Relaxed structures: Pnnm FeP2(001) on P41212 SiO2(101)

3 cells of FeP2(001) on 2 of SiO2(101), with [100] along [010]; the film is strained by +0.7% and +0.3% in the plane and −0.3% along its normal. The learned potential PET-MAD placed the film on the substrate, for up to three pairs of terminations. DFT then relaxed up to 6 Å on each side of the interface, with the rest of the substrate held and the rest of the film rigid, and the same atoms of each slab alone.

The interface (51 Fe, 80 O, 102 P and 40 Si atoms), relaxed in r2SCAN+rVV10:
273
Lattice="4.9536 0 0 0 16.9154 0 0 0 56" pbc="T T F"
O 3.907 5.023 6.809
O 3.907 13.48 6.809
Si 4.208 5.911 8.025
O 3.921 7.579 7.963
Si 4.208 14.369 8.025
O 3.921 16.037 7.963
O 0.823 5.942 8.565
O 0.823 14.4 8.565
O 2.117 0.856 8.775
O 4.556 1.629 8.775
O 2.117 9.314 8.775
O 4.556 10.087 8.775
Si 1.109 2.041 8.882
Si 1.109 10.499 8.882
Si 3.637 0.254 9.011
Si 3.637 8.712 9.011
O 1.571 3.469 9.227
O 1.571 11.927 9.227
O 3.326 5.465 9.386
O 3.326 13.923 9.386
Si 1.78 5.123 9.519
Si 1.78 13.581 9.519
O 3.789 8.297 10.553
O 3.789 16.755 10.553
O 1.321 5.317 11.044
O 1.321 13.775 11.044
Si 3.987 0.318 12.091
O 3.653 1.9 12.093
Si 3.987 8.776 12.091
O 3.653 10.358 12.093
O 0.569 0.077 12.522
Si 0.964 4.868 12.533
O 0.569 8.535 12.522
Si 0.964 13.326 12.533
O 4.385 4.381 12.626
O 4.385 12.838 12.626
O 1.908 3.646 12.999
O 1.908 12.104 12.999
Si 3.441 3.158 13.092
O 3.046 7.95 13.103
Si 3.441 11.616 13.092
O 3.046 16.408 13.103
O 1.174 6.131 13.512
Si 1.513 7.708 13.537
O 1.174 14.589 13.512
Si 1.513 16.166 13.537
O 3.779 2.687 14.597
O 3.779 11.144 14.597
O 1.302 8.242 15.043
O 1.302 16.699 15.043
Si 3.989 3.22 16.104
O 3.651 4.797 16.128
Si 3.989 11.678 16.104
O 3.651 13.255 16.128
O 0.569 2.978 16.538
Si 0.964 7.77 16.548
O 0.569 11.436 16.538
Si 0.964 16.227 16.548
O 4.385 7.282 16.641
O 4.385 15.74 16.641
O 1.908 6.547 17.014
O 1.908 15.005 17.014
O 3.046 2.393 17.118
Si 3.441 6.06 17.108
O 3.046 10.851 17.118
Si 3.441 14.517 17.108
O 1.174 0.575 17.527
O 1.174 9.033 17.527
Si 1.513 2.152 17.552
Si 1.513 10.61 17.552
O 3.779 5.588 18.613
O 3.779 14.046 18.613
O 1.302 2.685 19.058
O 1.302 11.143 19.058
Si 3.989 6.121 20.119
O 3.651 7.698 20.143
Si 3.989 14.579 20.119
O 3.651 16.156 20.143
Si 0.964 2.213 20.563
O 0.569 5.88 20.553
Si 0.964 10.671 20.563
O 0.569 14.337 20.553
O 4.385 1.726 20.656
O 4.385 10.183 20.656
O 1.908 0.991 21.029
O 1.908 9.449 21.029
Si 3.441 0.503 21.123
O 3.046 5.295 21.133
Si 3.441 8.961 21.123
O 3.046 13.752 21.133
O 1.182 3.466 21.529
O 1.167 11.932 21.537
Si 1.507 5.042 21.584
Si 1.513 13.502 21.599
O 3.833 0.113 22.614
O 3.875 8.518 22.579
O 1.237 5.452 23.119
O 1.354 13.877 23.184
O 1.154 8.286 23.925
Si 4.562 8.746 24.006
O 1.005 16.641 24.006
Si 4.457 0.363 24.07
O 4.415 10.299 24.448
O 4.333 1.872 24.597
Si 1.353 4.897 24.646
O 2.493 3.758 24.715
Si 1.456 13.314 24.711
O 2.577 12.162 24.824
O 3.689 7.774 24.958
O 3.551 16.306 25.001
O 4.949 4.297 25.249
Si 2.069 7.796 25.185
Si 1.964 16.214 25.237
O 0.067 12.732 25.268
Si 3.955 11.509 25.418
Si 3.799 3.152 25.528
O 1.7 6.239 25.521
O 1.791 14.628 25.688
O 1.48 0.382 26.327
O 1.788 8.898 26.309
P 3.697 10.799 27.595
P 2.07 0.942 27.753
Fe 2.956 3.042 27.763
Fe 2.806 14.328 27.806
Fe 2.757 8.629 27.85
P 2.039 12.252 27.945
P 3.702 5.033 27.987
P 3.73 16.343 28.009
P 2.091 6.568 28.102
P 4.529 2.278 28.993
P 1.272 3.736 29.049
Fe 0.387 5.835 29.148
P 4.482 7.945 29.081
P 1.228 9.418 29.139
Fe 0.372 11.493 29.117
P 4.469 13.573 29.063
P 1.239 15.057 29.112
Fe 0.431 0.204 29.18
P 2.025 0.954 30.519
Fe 2.871 3.017 30.501
P 3.709 5.076 30.528
P 2.048 6.587 30.542
Fe 2.876 8.671 30.511
P 3.725 10.742 30.484
P 2.038 12.22 30.48
Fe 2.868 14.296 30.496
P 3.702 16.379 30.508
Fe 0.389 0.199 31.846
P 4.496 2.284 31.821
P 1.246 3.743 31.826
Fe 0.399 5.841 31.833
P 4.502 7.931 31.839
P 1.247 9.402 31.84
Fe 0.398 11.486 31.831
P 4.496 13.565 31.837
P 1.241 15.034 31.844
P 2.027 0.933 33.197
Fe 2.87 3.021 33.199
P 3.722 5.112 33.198
P 2.027 6.571 33.197
Fe 2.87 8.659 33.199
P 3.722 10.75 33.198
P 2.027 12.21 33.197
Fe 2.87 14.298 33.199
P 3.722 16.389 33.198
Fe 0.398 0.206 34.548
P 1.24 3.754 34.549
Fe 0.398 5.844 34.548
P 1.24 9.392 34.549
Fe 0.398 11.483 34.548
P 1.24 15.031 34.549
P 4.502 2.295 34.55
P 4.502 7.933 34.55
P 4.502 13.571 34.55
P 2.027 0.933 35.898
Fe 2.87 3.021 35.9
P 3.722 5.112 35.899
P 2.027 6.571 35.898
Fe 2.87 8.659 35.9
P 3.722 10.75 35.899
P 2.027 12.21 35.898
Fe 2.87 14.298 35.9
P 3.722 16.389 35.899
Fe 0.398 0.206 37.25
Fe 0.398 5.844 37.25
Fe 0.398 11.483 37.25
P 4.502 2.295 37.252
P 1.24 3.754 37.251
P 4.502 7.933 37.252
P 1.24 9.392 37.251
P 4.502 13.571 37.252
P 1.24 15.031 37.251
P 2.027 0.933 38.6
Fe 2.87 3.021 38.602
P 3.722 5.112 38.601
P 2.027 6.571 38.6
Fe 2.87 8.659 38.602
P 3.722 10.75 38.601
P 2.027 12.21 38.6
Fe 2.87 14.298 38.602
P 3.722 16.389 38.601
Fe 0.398 0.206 39.952
P 4.502 2.295 39.953
P 1.24 3.754 39.952
Fe 0.398 5.844 39.952
P 4.502 7.933 39.953
P 1.24 9.392 39.952
Fe 0.398 11.483 39.952
P 4.502 13.571 39.953
P 1.24 15.031 39.952
P 2.027 0.933 41.302
Fe 2.87 3.021 41.304
P 3.722 5.112 41.303
P 2.027 6.571 41.302
Fe 2.87 8.659 41.304
P 3.722 10.75 41.303
P 2.027 12.21 41.302
Fe 2.87 14.298 41.304
P 3.722 16.389 41.303
Fe 0.398 0.206 42.653
P 4.502 2.295 42.655
P 1.24 3.754 42.654
Fe 0.398 5.844 42.653
P 4.502 7.933 42.655
P 1.24 9.392 42.654
Fe 0.398 11.483 42.653
P 4.502 13.571 42.655
P 1.24 15.031 42.654
P 2.027 0.933 44.003
Fe 2.87 3.021 44.005
P 3.722 5.112 44.004
P 2.027 6.571 44.003
Fe 2.87 8.659 44.005
P 3.722 10.75 44.004
P 2.027 12.21 44.003
Fe 2.87 14.298 44.005
P 3.722 16.389 44.004
Fe 0.397 0.205 45.339
P 4.504 2.293 45.343
P 1.243 3.756 45.343
Fe 0.397 5.843 45.339
P 4.504 7.932 45.343
P 1.243 9.394 45.343
Fe 0.397 11.482 45.339
P 4.504 13.57 45.343
P 1.243 15.032 45.343
P 2.03 0.944 46.675
Fe 2.874 3.021 46.652
P 3.718 5.1 46.672
P 2.03 6.582 46.675
Fe 2.874 8.659 46.652
P 3.718 10.738 46.672
P 2.03 12.221 46.675
Fe 2.874 14.298 46.652
P 3.718 16.377 46.672
Fe 0.399 0.2 48.047
Fe 0.399 5.839 48.047
Fe 0.399 11.477 48.047
P 4.508 2.277 48.078
P 1.241 3.761 48.077
P 4.508 7.916 48.078
P 1.241 9.399 48.077
P 4.508 13.554 48.078
P 1.241 15.038 48.077
Fe 2.874 3.017 49.248
P 3.674 5.045 49.249
Fe 2.874 8.655 49.248
P 3.674 10.684 49.249
Fe 2.874 14.293 49.248
P 3.674 16.322 49.249
P 2.071 0.991 49.258
P 2.071 6.629 49.258
P 2.071 12.268 49.258

The strained slab of Pnnm FeP2(001) alone (51 Fe and 102 P atoms), relaxed in r2SCAN+rVV10:
153
Lattice="4.9536 0 0 0 16.9154 0 0 0 34.56" pbc="T T F"
P 2.098 0.981 6.523
P 3.68 5.058 6.523
P 2.098 6.62 6.523
P 3.68 10.697 6.523
P 2.098 12.258 6.523
P 3.68 16.335 6.523
Fe 2.889 3.02 6.55
Fe 2.889 8.658 6.55
Fe 2.889 14.297 6.55
Fe 0.412 0.201 7.794
P 4.503 2.278 7.791
P 1.275 3.762 7.791
Fe 0.412 5.839 7.794
P 4.503 7.916 7.791
P 1.275 9.4 7.791
Fe 0.412 11.478 7.794
P 4.503 13.555 7.791
P 1.275 15.039 7.791
P 2.04 0.94 9.167
Fe 2.889 3.02 9.193
P 3.738 5.1 9.167
P 2.04 6.578 9.167
Fe 2.889 8.658 9.193
P 3.738 10.738 9.167
P 2.04 12.217 9.167
Fe 2.889 14.297 9.193
P 3.738 16.377 9.167
Fe 0.412 0.201 10.518
P 4.517 2.282 10.526
P 1.26 3.757 10.526
Fe 0.412 5.839 10.518
P 4.517 7.921 10.526
P 1.26 9.396 10.526
Fe 0.412 11.477 10.518
P 4.517 13.559 10.526
P 1.26 15.034 10.526
P 2.044 0.93 11.876
Fe 2.886 3.018 11.878
P 3.738 5.109 11.877
P 2.044 6.569 11.876
Fe 2.886 8.657 11.878
P 3.738 10.748 11.877
P 2.044 12.207 11.876
Fe 2.886 14.295 11.878
P 3.738 16.386 11.877
Fe 0.415 0.203 13.227
P 4.519 2.292 13.229
P 1.257 3.751 13.228
Fe 0.415 5.842 13.227
P 4.519 7.93 13.229
P 1.257 9.39 13.228
Fe 0.415 11.48 13.227
P 4.519 13.569 13.229
P 1.257 15.028 13.228
P 2.044 0.93 14.578
Fe 2.886 3.018 14.58
P 3.738 5.109 14.579
P 2.044 6.569 14.578
Fe 2.886 8.657 14.58
P 3.738 10.748 14.579
P 2.044 12.207 14.578
Fe 2.886 14.295 14.58
P 3.738 16.386 14.579
Fe 0.415 0.203 15.929
P 4.519 2.292 15.931
P 1.257 3.751 15.93
Fe 0.415 5.842 15.929
P 4.519 7.93 15.931
P 1.257 9.39 15.93
Fe 0.415 11.48 15.929
P 4.519 13.569 15.931
P 1.257 15.028 15.93
P 2.044 0.93 17.279
Fe 2.886 3.018 17.281
P 3.738 5.109 17.28
P 2.044 6.569 17.279
Fe 2.886 8.657 17.281
P 3.738 10.748 17.28
P 2.044 12.207 17.279
Fe 2.886 14.295 17.281
P 3.738 16.386 17.28
Fe 0.415 0.203 18.631
P 4.519 2.292 18.633
P 1.257 3.751 18.631
Fe 0.415 5.842 18.631
P 4.519 7.93 18.633
P 1.257 9.39 18.631
Fe 0.415 11.48 18.631
P 4.519 13.569 18.633
P 1.257 15.028 18.631
P 2.044 0.93 19.981
Fe 2.886 3.018 19.983
P 3.738 5.109 19.982
P 2.044 6.569 19.981
Fe 2.886 8.657 19.983
P 3.738 10.748 19.982
P 2.044 12.207 19.981
Fe 2.886 14.295 19.983
P 3.738 16.386 19.982
Fe 0.415 0.203 21.332
P 4.519 2.292 21.334
P 1.257 3.751 21.333
Fe 0.415 5.842 21.332
P 4.519 7.93 21.334
P 1.257 9.39 21.333
Fe 0.415 11.48 21.332
P 4.519 13.569 21.334
P 1.257 15.028 21.333
P 2.044 0.93 22.683
Fe 2.886 3.018 22.685
P 3.738 5.109 22.684
P 2.044 6.569 22.683
Fe 2.886 8.657 22.685
P 3.738 10.748 22.684
P 2.044 12.207 22.683
Fe 2.886 14.295 22.685
P 3.738 16.386 22.684
Fe 0.414 0.202 24.018
P 4.521 2.291 24.022
P 1.26 3.753 24.023
Fe 0.414 5.841 24.018
P 4.521 7.929 24.022
P 1.26 9.391 24.023
Fe 0.414 11.479 24.018
P 4.521 13.568 24.022
P 1.26 15.03 24.023
Fe 2.89 3.018 25.331
Fe 2.89 8.657 25.331
Fe 2.89 14.295 25.331
P 2.047 0.941 25.354
P 3.735 5.097 25.351
P 2.047 6.58 25.354
P 3.735 10.736 25.351
P 2.047 12.218 25.354
P 3.735 16.374 25.351
Fe 0.416 0.198 26.726
Fe 0.416 5.836 26.726
Fe 0.416 11.475 26.726
P 4.525 2.275 26.757
P 1.257 3.758 26.756
P 4.525 7.913 26.757
P 1.257 9.396 26.756
P 4.525 13.552 26.757
P 1.257 15.035 26.756
P 2.088 0.988 27.937
Fe 2.891 3.014 27.928
P 3.691 5.043 27.929
P 2.088 6.627 27.937
Fe 2.891 8.652 27.928
P 3.691 10.681 27.929
P 2.088 12.265 27.937
Fe 2.891 14.291 27.928
P 3.691 16.32 27.929
